Relaxed surfaces of W2N3 (Cm)

Miller indices refer to the conventional cell with roughly a = 5.0 Å, b = 8.6 Å, c = 5.4 Å, beta = 108.3°. A slab's termination, or an adsorbate's site, needn't be the most stable one. Unless it was free, the lattice is the bulk crystal's, which may come from another functional.

A (111) slab (24 N and 16 W atoms), relaxed in r2SCAN with the first 14 atoms held:
40
Lattice="4.968 0 0 1.6165 7.6804 0 0 0 25.2613" pbc="T T F"
W 4.112 2.655 11.128
N 3.283 0.833 11.206
W 4.104 6.546 11.17
N 4.883 4.597 11.254
W 1.601 5.453 12.13
N 2.535 3.572 12.154
N 2.463 7.37 12.193
N 4.917 2.516 13.068
N 4.912 6.351 13.106
W 4.123 4.439 13.187
W 1.644 3.304 14.019
W 3.268 7.094 13.977
N 2.423 1.356 14.103
N 2.439 5.272 14.055
N 2.884 5.068 7.222
N 3.399 1.541 7.361
W 2.47 3.213 7.567
N 0.774 0.193 8.41
W 4.999 2.137 8.403
N 5.74 4.026 8.396
W 1.622 5.692 8.437
W 2.467 1.01 9.279
N 4.996 6.831 9.275
N 3.279 2.978 9.366
N 2.424 5.75 10.218
W 0.002 0.007 10.332
N 0.812 1.908 10.289
N 0.093 0.333 15.007
W 4.109 2.207 15.01
N 4.966 4.117 15.048
N 4.166 6.845 15.816
N 2.411 3.098 16.013
W 1.7 1.146 16.082
W 4.211 0.059 16.835
W 5.624 3.906 16.804
N 4.973 2.005 16.998
N 1.652 5.857 17.093
W 3.438 6.322 17.511
N 2.554 0.437 17.931
N 4.413 4.765 17.938

A (111) slab (48 N and 32 W atoms), relaxed in r2SCAN with the first 34 atoms held:
80
Lattice="4.968 0 0 -1.735 15.3608 0 0 0 26.1996" pbc="T T F"
N -0.051 2.516 11.158
N -0.056 6.351 11.195
N 1.566 10.196 11.158
N 1.56 14.031 11.195
W 4.123 4.439 11.276
W 0.772 12.119 11.276
W 1.644 3.304 12.108
N 2.439 5.272 12.144
W 3.268 7.094 12.066
W 3.26 10.985 12.108
N -0.913 12.952 12.144
W -0.084 14.775 12.066
N 2.423 1.356 12.192
N -0.929 9.036 12.192
N 0.074 0.331 13.093
W 4.109 2.212 13.068
N 0.002 4.128 13.131
N 1.691 8.011 13.093
W 0.757 9.892 13.068
N 1.619 11.809 13.131
N 2.451 3.109 14.045
N 4.073 6.954 14.007
N -0.9 10.79 14.045
N 0.722 14.635 14.007
W 1.663 1.197 14.125
W 3.279 8.878 14.125
W 0.807 3.853 14.916
W 2.424 11.533 14.916
W 4.151 0.063 14.958
N -0.022 2.03 14.993
N 1.579 5.794 15.041
W 0.8 7.743 14.958
N 1.595 9.711 14.993
N 3.195 13.475 15.041
N 1.606 14.911 7.288
N 3.319 2.819 7.441
W 2.394 1.224 7.628
N 0.706 1.762 8.233
N 2.053 9.518 8.158
N 2.53 5.962 8.326
N -0.936 13.48 8.386
W 3.196 15.208 8.412
W 1.617 7.669 8.514
W 4.144 2.733 9.142
N -0.059 4.62 9.321
W 4.139 6.611 9.331
N -0.085 8.481 9.31
N 1.494 12.282 9.342
W 0.72 14.242 9.276
N 3.278 0.901 9.352
W 0.787 10.154 9.36
N 2.547 3.597 10.235
W 1.63 5.469 10.222
N -0.826 11.26 10.239
W 3.2 13.116 10.218
N 2.428 7.435 10.306
N -0.914 15.072 10.301
W -0.066 14.32 15.95
N 2.508 0.878 15.981
N 4.17 4.707 15.979
W 3.248 6.64 15.954
N -0.847 8.56 15.998
N 0.867 12.461 15.959
N 1.652 3.761 16.786
N 3.317 11.284 16.765
W 0.847 5.604 16.95
N 1.563 7.536 16.943
N 3.244 15.234 16.948
W 2.477 13.262 17.041
W 3.384 0.684 17.638
W 3.239 4.261 17.648
W -0.214 8.309 17.748
W 0.008 12.182 17.792
N 4.136 6.37 17.92
N 0.796 10.306 18.04
N 0.808 14.188 17.958
N 3.508 2.39 18.314
W 2.587 10.758 18.457
N 3.548 9.185 18.873
N 3.325 12.573 18.875

A (11-2) slab (30 N and 20 W atoms), relaxed in r2SCAN with the first 18 atoms held:
50
Lattice="4.968 0 0 -0.7974 8.7888 0 0 0 26.7947" pbc="T T F"
N 0.806 5.132 11.168
N 4.14 1.262 11.521
W 2.535 8.122 11.782
N 3.426 6.246 11.955
N 1.666 2.436 12.35
W 0.829 0.521 12.621
N 0.84 7.381 12.77
W 0.035 5.461 13.085
N 4.198 3.662 13.232
W 3.351 1.785 13.362
N 3.314 8.657 13.658
N 1.679 4.787 14.011
W 0.871 2.859 14.272
N 1.762 0.982 14.445
N 4.174 5.961 14.84
W 3.336 4.046 15.111
N 4.145 2.117 15.26
W 3.339 0.198 15.575
N 0.187 0.103 7.344
N 0.898 3.639 7.264
W -0.029 2.062 7.821
N 3.402 5.436 8.113
W 4.212 7.299 8.229
W 2.578 3.516 8.336
N 3.301 1.718 8.79
N 0.848 6.552 8.99
W 0.039 4.582 9.266
N 0.909 2.695 9.495
N 3.335 7.706 9.858
W 2.503 5.779 10.087
N 3.301 3.898 10.252
W 2.494 1.931 10.597
N 1.69 0.133 10.75
W 0.062 7.043 10.883
N 1.725 7.187 15.69
W 0.883 5.323 15.85
N 1.661 3.39 16.148
N 4.187 8.323 16.467
W 3.369 6.394 16.761
N 4.25 4.537 16.956
N 2.523 0.695 17.313
W 0.867 7.557 17.56
N 1.654 5.661 17.728
W 0.835 3.501 17.915
N 0.024 1.846 18.066
W 3.447 8.759 18.388
N 4.233 6.959 18.546
W 1.688 1.152 19.081
N 2.066 3.03 19.23
N 1.939 8.461 19.595

A (011) slab (30 N and 20 W atoms), relaxed in r2SCAN with the first 19 atoms held:
50
Lattice="4.9913 0 0 -1.6804 9.976 0 0 0 25.6671" pbc="T T F"
N -0.078 8.119 11.032
N 2.485 3.061 11.056
W 3.276 4.966 11.353
N -0.101 1.886 11.737
N 2.5 6.88 11.747
W 0.781 3.76 12.064
N 2.485 0.722 12.437
N -0.078 5.655 12.485
W -0.889 7.469 12.745
W 3.31 2.577 12.907
N 2.418 4.419 13.215
N 3.3 9.338 13.239
W 0.781 1.267 13.536
N 0.005 3.181 13.93
N 0.714 8.163 13.92
W 3.276 0.061 14.248
N 3.3 6.999 14.62
N 2.418 1.956 14.669
W 1.607 3.77 14.928
N -0.029 9.882 7.403
N 1.439 3.297 7.68
W 2.182 1.584 8.133
N 2.45 8.193 8.127
N 4.045 1.644 8.451
W 0.884 4.811 8.555
W 3.262 9.909 8.57
N 0.021 6.747 8.82
W 0.761 8.695 9.192
N 2.377 5.551 9.528
N 1.489 0.638 9.745
W 3.266 7.468 9.855
N 0.007 4.412 10.226
N 2.395 9.313 10.358
W 3.258 1.148 10.569
W 0.807 6.303 10.739
W -0.88 8.84 15.1
N -0.072 0.737 15.39
N 0.791 5.653 15.408
W 1.588 7.524 15.75
N 3.194 4.469 16.073
N 0.801 9.48 16.143
W -0.9 6.341 16.478
N 0.748 3.382 16.645
N 3.215 8.307 16.927
W 4.051 0.18 16.981
W 1.535 5.156 17.308
N 0.711 6.901 17.538
W 4.123 3.608 17.656
N 3.882 1.657 18.031
N 3.16 5.038 18.436

A (021) slab (24 N and 16 W atoms), relaxed in r2SCAN with the first 14 atoms held:
40
Lattice="4.9913 0 0 0.8152 6.6455 0 0 0 27.2862" pbc="T T F"
N 1.685 0.906 11.73
W 3.276 5.614 11.986
N 2.485 3.718 12.332
W 3.287 1.79 12.479
N 4.914 6.637 12.83
W 0.781 4.709 13.055
N 4.89 2.831 13.361
N 2.418 5.71 13.925
W 3.31 3.868 14.24
N 2.485 1.962 14.404
N 4.996 4.775 15.008
W 0.781 2.838 15.264
N 4.981 0.941 15.61
W 1.607 5.659 15.756
N 1.641 4.475 7.4
N 1.606 1.171 7.836
W 2.565 2.872 7.82
N 4.217 3.614 8.362
W 4.968 1.802 8.839
N 4.98 6.542 9.021
W 0.837 4.644 9.07
N 1.666 2.882 9.599
W 2.473 0.889 9.799
N 2.405 5.653 10.066
N 4.137 1.872 10.685
W 0.816 6.635 10.968
N 4.971 4.75 11.135
N 2.416 3.854 16.118
W 3.256 1.934 16.349
N 2.407 0.046 16.645
N 4.908 2.93 17.242
W 0.81 1.066 17.567
N 0.764 5.772 17.658
N 2.524 1.98 18.36
W 3.241 0.021 18.483
W 4.239 2.937 19.001
N 3.194 4.897 19.045
N 4.855 0.99 19.469
W 1.451 5.543 19.474
N 5.454 4.04 19.979

A (130) slab (60 N and 40 W atoms), relaxed in r2SCAN with the first 40 atoms held:
100
Lattice="5.3417 0 0 -0.6313 16.6083 0 0 0 27.0308" pbc="T T F"
W 5.234 1.535 11.237
W 2.247 9.839 11.237
W 0.785 4.25 11.287
W 1.462 7.087 11.264
W 3.14 12.555 11.287
W 3.818 15.391 11.264
N 4.339 3.333 11.842
N 5.106 5.986 11.825
N 1.353 11.637 11.842
N 2.12 14.29 11.825
N 3.536 0.526 11.951
N 0.55 8.83 11.951
N 1.382 2.561 12.308
N 2.206 5.391 12.269
N 2.991 8.161 12.272
N 3.737 10.865 12.308
N 4.561 13.695 12.269
N 0.004 16.465 12.272
W 1.978 0.948 13.283
W 4.333 9.252 13.283
W 4.556 0.196 13.738
W -0.108 3.033 13.715
W 0.677 5.784 13.688
W 1.57 8.5 13.738
W 2.247 11.337 13.715
W 3.033 14.089 13.688
N 3.536 1.931 14.276
N -0.217 7.582 14.293
N 0.55 10.235 14.276
N 2.138 15.886 14.293
N 4.321 4.776 14.402
N 1.335 13.08 14.402
N 0.636 1.336 14.719
N 1.421 4.106 14.723
N 2.991 9.641 14.719
N 3.776 12.41 14.723
N 2.167 6.81 14.759
N 4.522 15.115 14.759
W 2.763 5.197 15.734
W -0.224 13.501 15.734
N 1.385 1.326 7.475
N 3.83 7.927 7.502
N 4.25 10.644 7.452
N 3.161 15.704 7.858
W 4.977 9.02 8.408
W 2.818 0.677 8.514
W 0.145 0.064 8.777
W 2.361 8.172 8.792
W 3.209 11.192 8.824
W 0.781 2.763 8.854
W 1.442 5.564 8.901
W 3.647 14.161 8.923
N 1.499 9.999 9.075
N 4.404 1.715 9.327
N 5.11 4.555 9.449
N 0.547 7.354 9.4
N 2.115 12.984 9.469
N 2.217 3.869 9.789
N 2.944 6.579 9.846
N 3.795 9.453 9.838
N 4.589 12.28 9.765
N -0.059 14.984 9.772
N 1.507 1.157 9.945
W 3.55 4.97 10.847
W 0.537 13.332 10.824
W 4.441 1.745 16.114
W 1.466 10.028 16.118
W 0.011 4.44 16.205
W 0.698 7.307 16.155
W 2.356 12.734 16.203
W 3.047 15.6 16.165
N 4.317 6.183 16.742
N 1.353 14.464 16.734
N 2.821 0.721 16.822
N 3.545 3.543 16.757
N -0.195 9.024 16.801
N 0.567 11.821 16.759
N 5.17 0.124 17.162
N 0.509 2.754 17.248
N 2.181 8.378 17.167
N 2.888 11.036 17.247
N 3.785 13.879 17.2
N 1.434 5.608 17.257
W 1.291 1.091 18.304
W 3.628 9.47 18.329
W -0.145 6.046 18.509
W 4.373 3.19 18.644
W 0.795 8.682 18.572
W 1.407 11.472 18.639
W 2.329 14.345 18.641
W 3.827 0.353 18.673
N 1.293 16.044 18.9
N 2.755 2.163 19.019
N 4.376 7.739 19.009
N -0.278 10.483 18.984
N 5.213 1.588 19.515
N 2.158 9.772 19.55
N 3.613 15.302 19.575
N 4.75 4.674 19.715
N 1.613 12.943 19.716

A (13-2) slab (36 N and 24 W atoms), relaxed in r2SCAN with the first 20 atoms held:
60
Lattice="6.6953 0 0 1.8444 8.4323 0 0 0 24.9233" pbc="T T F"
N 5.25 3.346 11.243
N 5.837 6.044 11.221
N 4.702 0.477 11.321
W 4.021 5.038 11.487
N 1.718 1.145 11.559
N 2.335 3.957 11.561
N 2.949 6.695 11.6
W 6.695 0.001 11.7
W 7.221 2.869 11.776
W 7.816 5.668 11.755
N 6.445 1.48 13.147
N 7.154 4.345 13.246
N 7.702 7.213 13.169
W 4.629 0.473 13.412
N 3.557 2.13 13.526
N 4.17 5.013 13.485
N 4.788 7.825 13.487
W 2.451 3.869 13.626
W 1.728 1.104 13.681
W 2.978 6.737 13.702
N 2.818 6.613 7.232
N 2.186 4.004 7.412
N 1.858 1.041 7.537
N 4.984 2.014 7.467
N 6.381 7.277 7.646
N 5.76 4.756 7.666
W 1.347 5.577 7.692
W 3.708 0.657 7.847
W 4.044 3.624 7.973
W 4.524 6.404 8.062
N 3.413 2.156 9.335
W 1.509 1.173 9.368
N 4.658 7.886 9.403
N 4.044 5.044 9.464
N 6.558 0.09 9.608
N 7.164 2.824 9.647
N 7.795 5.706 9.594
W 6.061 4.566 9.743
W 5.346 1.802 9.837
W 6.608 7.434 9.834
N 1.62 2.639 15.102
N 2.213 5.344 15.086
N 2.89 8.216 15.189
N 4.792 0.452 15.413
N 5.429 3.245 15.44
W 7.154 4.292 15.387
N 6.046 6.01 15.449
W 3.582 2.185 15.647
W 4.204 4.975 15.635
W 4.894 7.742 15.557
N 2.842 0.759 17.066
N 3.624 3.616 17.084
N 4.152 6.55 17.093
W 2.716 8.277 17.127
N 7.158 4.372 17.323
W 4.838 0.391 17.362
W 5.463 3.187 17.441
W 6.146 6.106 17.404
N 6.593 1.446 17.454
N 7.893 7.179 17.48
